Relaxed surfaces of Zr3N5C (Pmmm)

Miller indices refer to the conventional cell with roughly a = 3.3 Å, b = 4.4 Å, c = 8.9 Å. A slab's termination, or an adsorbate's site, needn't be the most stable one. Unless it was free, the lattice is the bulk crystal's, which may come from another functional.

A (102) slab (4 C, 20 N and 12 Zr atoms), relaxed in r2SCAN:
36
Lattice="4.3246 0 0 0 11.1368 0 0 0 24.4656" pbc="T T F"
N 0 0.018 7.53
N 2.162 2.503 7.822
Zr 2.162 0.391 7.895
C 2.162 3.588 8.341
Zr 0 9.245 8.406
N 2.162 9.269 8.49
N 0 7.102 8.608
Zr 2.162 6.865 8.74
N 2.162 4.697 8.887
N 2.162 0.566 10.085
N 0 9.357 10.495
Zr 2.162 9.531 10.701
C 2.162 1.575 10.777
Zr 0 7.157 10.948
N 2.162 7.228 10.892
Zr 2.162 4.806 11.198
N 0 5.042 11.332
N 2.162 2.558 11.484
N 2.162 9.752 12.981
N 0 7.268 13.134
Zr 2.162 7.504 13.268
Zr 0 5.153 13.518
N 2.162 5.082 13.573
C 2.162 10.735 13.688
Zr 2.162 2.779 13.764
N 0 2.954 13.971
N 2.162 0.608 14.38
N 2.162 7.613 15.579
Zr 2.162 5.445 15.725
N 0 5.208 15.858
N 2.162 3.041 15.976
Zr 0 3.066 16.059
C 2.162 8.723 16.124
Zr 2.162 0.782 16.57
N 2.162 9.807 16.644
N 0 1.156 16.936

A (010) slab (6 C, 30 N and 18 Zr atoms), relaxed in r2SCAN:
54
Lattice="3.3311 0 0 0 17.8489 0 0 0 27.9737" pbc="T T F"
Zr 0 0 7.218
N 1.666 1.39 7.365
N 1.666 16.459 7.365
N 0 0 9.333
Zr 1.666 1.776 9.298
Zr 1.666 16.073 9.298
N 0 3.384 9.405
N 0 14.465 9.405
C 0 4.599 9.465
N 0 5.831 9.521
N 0 12.018 9.521
C 0 13.25 9.465
N 0 8.924 9.861
Zr 1.666 7.349 10.006
Zr 1.666 10.5 10.006
Zr 0 0 11.507
N 1.666 1.439 11.592
N 1.666 16.41 11.592
N 1.666 7.475 11.993
N 1.666 10.374 11.993
Zr 0 8.924 12.134
Zr 1.666 1.712 13.638
Zr 1.666 16.137 13.638
N 0 0 13.696
N 0 3.263 13.757
N 0 14.586 13.757
C 0 4.462 13.987
C 0 13.387 13.987
N 0 5.661 14.216
N 0 12.187 14.216
Zr 1.666 7.212 14.335
N 0 8.924 14.278
Zr 1.666 10.636 14.335
Zr 0 0 15.84
N 1.666 1.449 15.981
N 1.666 16.4 15.981
N 1.666 7.486 16.381
N 1.666 10.363 16.381
Zr 0 8.924 16.467
Zr 1.666 1.576 17.968
Zr 1.666 16.273 17.968
N 0 0 18.113
N 0 3.093 18.453
C 0 4.326 18.509
C 0 13.523 18.509
N 0 14.755 18.453
N 0 5.54 18.569
N 0 8.924 18.641
N 0 12.308 18.569
Zr 1.666 7.148 18.675
Zr 1.666 10.7 18.675
N 1.666 7.534 20.608
N 1.666 10.315 20.608
Zr 0 8.924 20.756

A (113) slab (12 C, 60 N and 36 Zr atoms), relaxed in r2SCAN:
108
Lattice="10.9175 0 0 0.6393 11.9299 0 0 0 26.8448" pbc="T T F"
N 3.314 3.325 7.567
N 8.689 3.311 7.583
N 2.602 11.525 7.784
Zr 3.129 1.188 8.01
Zr 8.497 1.264 8.225
N 9.922 0.034 8.334
N 4.687 0.073 8.352
C 3.512 4.161 8.411
C 8.92 4.154 8.418
N 3.298 8.116 8.489
N 8.748 8.085 8.484
Zr 9.516 9.998 8.523
Zr 4.019 10.057 8.488
N 3.72 5.008 9.295
N 9.168 4.986 9.3
Zr 10.111 6.929 9.445
Zr 4.659 6.961 9.439
Zr 1.385 11.473 9.442
N 5.746 9.427 9.615
N 11.192 9.441 9.595
Zr 6.731 11.39 9.675
N 1.93 1.456 9.823
N 7.358 1.369 10.011
Zr 7.457 8.328 10.242
Zr 1.993 8.353 10.227
N 3.064 10.271 10.287
N 8.538 10.257 10.27
N 1.036 6.415 10.432
N 6.498 6.407 10.445
C 1.826 2.385 10.614
C 7.249 2.365 10.716
Zr 2.713 5.343 11.306
Zr 8.168 5.354 11.327
N 1.71 3.304 11.391
N 7.149 3.345 11.409
N 3.735 7.486 11.364
N 9.203 7.494 11.371
Zr 4.768 9.641 11.589
Zr 10.266 9.691 11.584
N 11.238 11.741 11.578
N 5.757 11.691 11.681
N 1.024 8.596 12.29
N 6.483 8.588 12.302
C 10.622 0.685 12.432
Zr 5.466 6.642 12.444
Zr 10.92 6.649 12.441
C 5.166 0.679 12.489
N 4.447 4.705 12.503
N 9.908 4.701 12.507
N 5.207 1.599 13.284
N 10.638 1.565 13.283
Zr 0.689 3.634 13.388
Zr 6.147 3.661 13.414
N 1.713 5.793 13.411
N 7.172 5.808 13.434
Zr 2.738 7.94 13.43
Zr 8.196 7.967 13.457
N 3.678 10.002 13.561
N 9.164 10.036 13.562
N 4.438 6.896 14.342
N 9.895 6.9 14.338
Zr 3.419 4.959 14.401
Zr 8.882 4.952 14.404
C 3.719 10.922 14.356
C 9.181 10.916 14.413
N 2.401 3.013 14.543
N 7.86 3.005 14.554
N 3.767 11.84 15.164
Zr 9.536 1.91 15.261
Zr 4.117 1.96 15.256
N 9.203 11.79 15.267
N 1.736 8.256 15.435
N 5.15 4.115 15.481
N 10.6 4.107 15.474
Zr 0.717 6.247 15.518
Zr 6.172 6.258 15.539
N 7.175 8.297 15.454
C 1.636 9.236 16.129
C 7.058 9.216 16.23
N 2.387 5.194 16.399
N 7.849 5.186 16.413
N 0.347 1.344 16.575
N 5.821 1.33 16.558
Zr 6.891 3.248 16.618
Zr 1.428 3.273 16.602
N 1.527 10.232 16.834
N 6.955 10.145 17.022
Zr 2.154 0.211 17.17
N 3.138 2.174 17.23
N 8.61 2.16 17.249
Zr 7.5 0.127 17.402
Zr 4.226 4.64 17.406
Zr 9.691 4.672 17.4
N 5.165 6.593 17.549
N 10.634 6.615 17.545
Zr 10.287 1.603 18.321
Zr 4.865 1.544 18.357
N 5.587 3.485 18.356
N 11.054 3.516 18.361
C 5.373 7.44 18.433
C 10.883 7.447 18.427
N 4.198 11.528 18.493
N 9.88 11.567 18.511
Zr 11.305 10.337 18.62
Zr 5.756 10.413 18.835
N 6.282 0.076 19.061
N 5.571 8.276 19.278
N 11.113 8.29 19.262

A (011) slab (6 C, 30 N and 18 Zr atoms), relaxed in r2SCAN:
54
Lattice="6.6621 0 0 0 9.917 0 0 0 26.6752" pbc="T T F"
N 0 0.452 7.725
Zr 1.606 9.397 8.496
Zr 5.056 9.397 8.496
N 3.331 7.834 8.626
N 1.669 3.362 8.943
N 4.994 3.362 8.943
N 0 7.898 8.968
Zr 0 2.105 9.14
Zr 3.331 2.175 9.241
C 3.331 6.83 9.328
C 0 6.848 9.582
N 1.688 0.706 10.004
N 4.974 0.706 10.004
N 3.331 5.851 10.056
N 0 5.806 10.198
Zr 1.665 4.422 10.676
Zr 4.997 4.422 10.676
N 3.331 2.839 11.346
N 0 2.863 11.335
Zr 1.665 1.314 12.066
Zr 4.997 1.314 12.066
N 0 9.781 12.704
N 3.331 9.788 12.729
N 1.679 5.09 12.803
N 4.983 5.09 12.803
Zr 0 3.765 13.338
Zr 3.331 3.778 13.337
C 0 8.727 13.326
C 3.331 8.734 13.35
N 1.652 2.453 13.873
N 5.01 2.453 13.873
N 0 7.672 13.946
N 3.331 7.679 13.972
Zr 1.666 6.23 14.609
Zr 4.996 6.23 14.609
N 0 4.704 15.329
N 3.331 4.681 15.341
Zr 1.666 3.122 16
Zr 4.996 3.122 16
N 3.331 1.737 16.477
N 0 1.692 16.619
N 1.643 6.838 16.671
N 5.019 6.838 16.671
C 3.331 0.695 17.093
C 0 0.714 17.347
Zr 0 5.369 17.435
Zr 3.331 5.438 17.535
N 1.663 4.181 17.732
N 5 4.181 17.732
N 3.331 9.562 17.707
N 0 9.626 18.049
Zr 1.725 8.063 18.179
Zr 4.937 8.063 18.179
N 3.331 7.091 18.95

A (103) slab (10 C, 50 N and 30 Zr atoms), relaxed in r2SCAN:
90
Lattice="4.3246 0 0 0 26.7962 0 0 0 26.094" pbc="T T F"
C 2.162 4.168 7.256
N 0 23.961 8.221
N 2.162 3.726 8.363
N 0 10.558 8.39
Zr 2.162 19.339 8.401
N 0 19.809 8.404
N 2.162 17.438 8.505
Zr 2.162 6.116 8.587
N 0 6.352 8.623
Zr 0 21.908 8.728
Zr 2.162 24.279 8.661
Zr 0 8.504 8.792
Zr 2.162 10.815 8.801
N 2.162 8.539 8.869
N 2.162 22.04 8.914
N 2.162 12.943 9.002
N 2.162 26.352 9.041
C 2.162 0.463 9.824
C 2.162 13.803 9.826
Zr 2.162 16.874 10.344
Zr 2.162 3.594 10.557
N 2.162 1.377 10.659
N 2.162 14.688 10.705
N 2.162 19.406 10.735
N 0 17.158 10.846
Zr 0 19.263 10.794
N 0 21.573 10.79
N 0 3.78 10.855
Zr 0 5.934 10.87
N 2.162 6.02 10.883
N 0 8.201 10.855
N 2.162 24.02 10.89
N 2.162 10.624 11.003
Zr 2.162 21.791 10.999
Zr 2.162 8.319 11.088
C 2.162 24.835 11.805
C 2.162 11.456 11.902
N 2.162 25.621 12.726
N 2.162 12.264 12.811
Zr 2.162 1.105 12.855
Zr 2.162 14.557 12.853
N 0 19.072 12.921
Zr 0 3.46 13.047
N 2.162 3.46 13.047
N 0 5.643 13.025
Zr 0 16.858 13.047
N 2.162 16.858 13.047
N 0 1.277 13.069
Zr 2.162 5.815 13.24
N 0 14.644 13.173
Zr 2.162 19.159 13.241
N 2.162 21.452 13.283
N 2.162 8.095 13.368
C 2.162 22.261 14.192
C 2.162 8.881 14.289
Zr 2.162 25.397 15.006
Zr 2.162 11.926 15.095
N 2.162 23.092 15.091
N 2.162 0.9 15.211
Zr 0 0.986 15.224
N 0 3.14 15.239
N 2.162 9.696 15.204
N 0 16.558 15.248
N 0 25.515 15.239
N 0 12.144 15.304
Zr 0 14.453 15.3
N 2.162 5.543 15.435
N 2.162 14.311 15.359
N 2.162 19.028 15.389
Zr 2.162 3.326 15.537
Zr 2.162 16.843 15.75
C 2.162 6.457 16.27
C 2.162 19.913 16.268
N 2.162 7.364 17.053
N 2.162 20.774 17.092
N 2.162 11.676 17.18
N 2.162 25.178 17.225
Zr 2.162 22.901 17.293
Zr 0 25.212 17.302
Zr 2.162 9.438 17.433
Zr 0 11.808 17.367
N 0 0.568 17.471
Zr 2.162 0.804 17.507
N 2.162 16.279 17.589
N 2.162 3.194 17.731
N 0 13.908 17.69
Zr 2.162 14.378 17.693
N 0 23.158 17.704
N 0 9.756 17.873
C 2.162 2.752 18.838

A (100) slab (4 C, 20 N and 12 Zr atoms), relaxed in r2SCAN:
36
Lattice="4.3246 0 0 0 8.9244 0 0 0 28.3243" pbc="T T F"
N 0 8.019 7.394
Zr 2.162 7.658 7.657
N 2.162 5.99 8.929
N 2.162 0.15 9.227
C 2.162 4.784 9.244
Zr 0 0.156 9.264
N 2.162 3.631 9.566
Zr 2.162 1.891 10.829
N 0 7.65 10.752
N 0 1.597 10.876
Zr 2.162 7.329 10.871
N 2.162 5.724 12.365
Zr 0 0.116 12.518
N 2.162 0.082 12.474
C 2.162 4.512 12.521
N 2.162 3.307 12.671
Zr 2.162 7.225 14.113
N 0 7.494 14.078
N 0 1.43 14.246
Zr 2.162 1.699 14.211
N 2.162 5.618 15.654
C 2.162 4.412 15.803
Zr 0 8.809 15.806
N 2.162 8.842 15.85
N 2.162 3.201 15.96
N 0 7.327 17.448
Zr 2.162 1.596 17.453
Zr 2.162 7.033 17.495
N 0 1.275 17.573
N 2.162 5.293 18.759
C 2.162 4.14 19.08
Zr 0 8.769 19.061
N 2.162 8.774 19.097
N 2.162 2.934 19.395
Zr 2.162 1.266 20.667
N 0 0.906 20.931

A (212) slab (8 C, 40 N and 24 Zr atoms), relaxed in r2SCAN with the first 27 atoms held:
72
Lattice="9.2684 0 0 1.1972 9.4503 0 0 0 26.5698" pbc="T T F"
N 8.448 1.278 11.169
C 4.412 6.003 11.169
N 1.796 2.89 11.431
N 4.412 4.853 11.57
Zr 5.011 9.116 11.731
Zr 6.43 1.534 11.903
Zr 9.046 3.402 12.076
N 9.645 7.665 12.236
N 1.796 0.178 12.376
N 4.412 1.789 12.637
C 9.645 6.514 12.637
N 7.029 3.401 12.899
N 9.645 5.364 13.038
Zr 9.046 0.177 13.199
Zr 2.394 2.045 13.371
Zr 5.011 3.913 13.543
N 5.609 8.176 13.704
N 7.029 0.689 13.843
N 0.377 2.301 14.105
C 5.609 7.026 14.105
N 2.993 3.912 14.366
N 5.609 5.875 14.506
Zr 5.011 0.688 14.667
Zr 7.627 2.556 14.839
Zr 0.975 4.424 15.011
N 1.574 8.687 15.172
N 2.993 1.2 15.311
N 4.825 9.397 7.516
Zr 9.149 0.043 7.602
Zr 2.687 1.73 7.944
N 3.796 6.084 8.035
C 3.631 4.905 8.22
N 0.587 1.784 8.301
N 7.361 0.303 8.377
N 3.463 3.691 8.41
Zr 3.877 8.075 8.818
Zr 5.321 0.48 8.998
N 1.853 8.552 9.183
Zr 7.922 2.334 9.34
N 8.584 6.663 9.497
C 8.528 5.496 9.758
N 3.25 0.776 9.882
N 5.858 2.307 9.868
N 8.466 4.289 10.024
Zr 9.046 8.577 10.302
Zr 1.241 1.02 10.482
Zr 3.818 2.85 10.615
N 4.454 7.162 10.777
N 7.064 9.085 10.831
N 5.611 2.828 15.605
C 1.518 7.544 15.596
N 8.281 4.468 15.882
N 1.464 6.398 16.02
Zr 0.979 1.228 16.11
Zr 3.579 3.14 16.267
Zr 6.132 5.138 16.734
N 6.855 9.4 16.653
N 1.541 3.239 16.841
N 8.239 1.821 16.868
C 6.794 8.215 16.991
N 4.094 5.058 17.175
N 6.737 7.061 17.326
Zr 6.102 1.999 17.606
Zr 8.754 3.669 17.712
Zr 2.362 5.636 17.939
N 4.093 2.261 18.223
N 6.749 3.843 18.218
N 1.38 0.556 18.292
C 2.568 8.786 18.517
N 2.525 7.606 18.734
Zr 2.255 2.46 18.891
N 1.353 4.277 19.132

A (113) slab (6 C, 30 N and 18 Zr atoms), relaxed in r2SCAN with the first 22 atoms held:
54
Lattice="5.4587 0 0 0.6393 11.9299 0 0 0 26.6988" pbc="T T F"
N 1.713 3.374 11.27
Zr 2.729 5.399 11.302
N 3.746 7.552 11.448
Zr 4.762 9.705 11.594
N 5.778 11.73 11.627
C 5.139 0.711 12.435
Zr 5.459 6.676 12.435
N 1.016 8.626 12.401
N 4.442 4.726 12.469
N 5.139 1.623 13.244
Zr 0.697 3.648 13.276
N 1.713 5.8 13.422
Zr 2.729 7.953 13.568
N 3.746 9.978 13.601
N 2.41 2.975 14.444
Zr 3.426 4.925 14.409
N 4.442 6.875 14.375
C 3.746 10.89 14.409
N 3.746 11.801 15.218
Zr 4.123 1.896 15.251
N 5.139 4.049 15.397
Zr 0.697 6.202 15.543
N 3.207 3.379 7.62
N 2.486 11.477 7.783
Zr 2.954 1.202 7.932
N 4.468 0.142 8.419
C 3.463 4.223 8.436
Zr 3.956 10.113 8.537
N 3.252 8.15 8.56
N 3.731 5.084 9.294
Zr 4.649 7.032 9.453
Zr 1.302 11.477 9.467
N 5.715 9.461 9.647
N 1.813 1.469 9.77
Zr 1.98 8.415 10.326
N 3.068 10.311 10.367
C 1.768 2.424 10.524
N 1.038 6.477 10.474
N 1.745 8.214 15.576
C 1.642 9.2 16.257
N 2.394 5.135 16.385
Zr 1.428 3.225 16.519
N 0.361 1.278 16.581
N 1.536 10.209 16.948
Zr 2.146 0.187 17.227
N 3.164 2.177 17.236
Zr 4.219 4.585 17.374
N 5.149 6.546 17.586
Zr 4.842 1.596 18.333
N 5.636 3.472 18.326
C 5.32 7.419 18.44
Zr 5.704 10.324 18.635
N 4.28 11.602 18.563
N 5.48 8.3 19.258

A (012) slab (8 C, 40 N and 24 Zr atoms), relaxed in r2SCAN:
72
Lattice="6.6621 0 0 0 12.4279 0 0 0 27.4218" pbc="T T F"
C 0 9.237 7.684
N 0 1.449 7.949
N 0 8.117 8.064
N 3.331 7.576 8.384
N 1.619 4.853 8.461
N 5.043 4.853 8.461
Zr 1.584 0.685 8.942
Zr 5.078 0.685 8.942
Zr 0 3.513 8.904
Zr 3.331 3.762 8.975
Zr 1.673 6.832 8.96
Zr 4.989 6.832 8.96
N 3.331 11.69 9.752
N 1.758 2.338 9.905
N 4.904 2.338 9.905
N 0 11.86 10.002
C 3.331 10.818 10.608
C 0 10.909 10.772
N 0 4.247 10.956
N 3.331 4.321 10.958
N 1.648 7.165 11.073
N 5.014 7.165 11.073
N 0 9.959 11.537
N 3.331 9.959 11.491
Zr 1.663 3.31 11.809
Zr 4.999 3.31 11.809
Zr 0 6.046 11.996
Zr 3.331 6.087 11.997
Zr 1.675 8.831 12.6
Zr 4.987 8.831 12.6
N 0 2.102 12.78
N 3.331 2.155 12.848
N 1.671 5.084 13.111
N 4.991 5.084 13.111
C 0 1.282 13.677
C 3.331 1.339 13.745
N 0 7.509 13.712
N 3.331 7.54 13.71
N 1.66 9.965 14.31
N 5.002 9.965 14.31
N 0 0.465 14.574
N 3.331 0.518 14.642
Zr 1.656 6.218 14.822
Zr 5.006 6.218 14.822
Zr 0 8.961 15.425
Zr 3.331 9.003 15.426
Zr 1.668 11.739 15.613
Zr 4.994 11.739 15.613
N 0 5.089 15.931
N 3.331 5.089 15.885
N 1.683 7.884 16.349
N 4.979 7.884 16.349
N 0 10.727 16.463
N 3.331 10.802 16.466
C 3.331 4.139 16.649
C 0 4.231 16.813
N 3.331 3.189 17.42
N 1.573 0.282 17.517
N 5.089 0.282 17.517
N 0 3.358 17.67
Zr 0 11.286 18.446
Zr 1.747 1.935 18.48
Zr 4.915 1.935 18.48
Zr 1.658 8.216 18.462
Zr 5.004 8.216 18.462
Zr 3.331 11.535 18.518
N 0 7.472 19.038
N 1.712 10.195 18.961
N 4.95 10.195 18.961
N 3.331 6.932 19.358
N 3.331 1.171 19.472
C 3.331 5.811 19.738
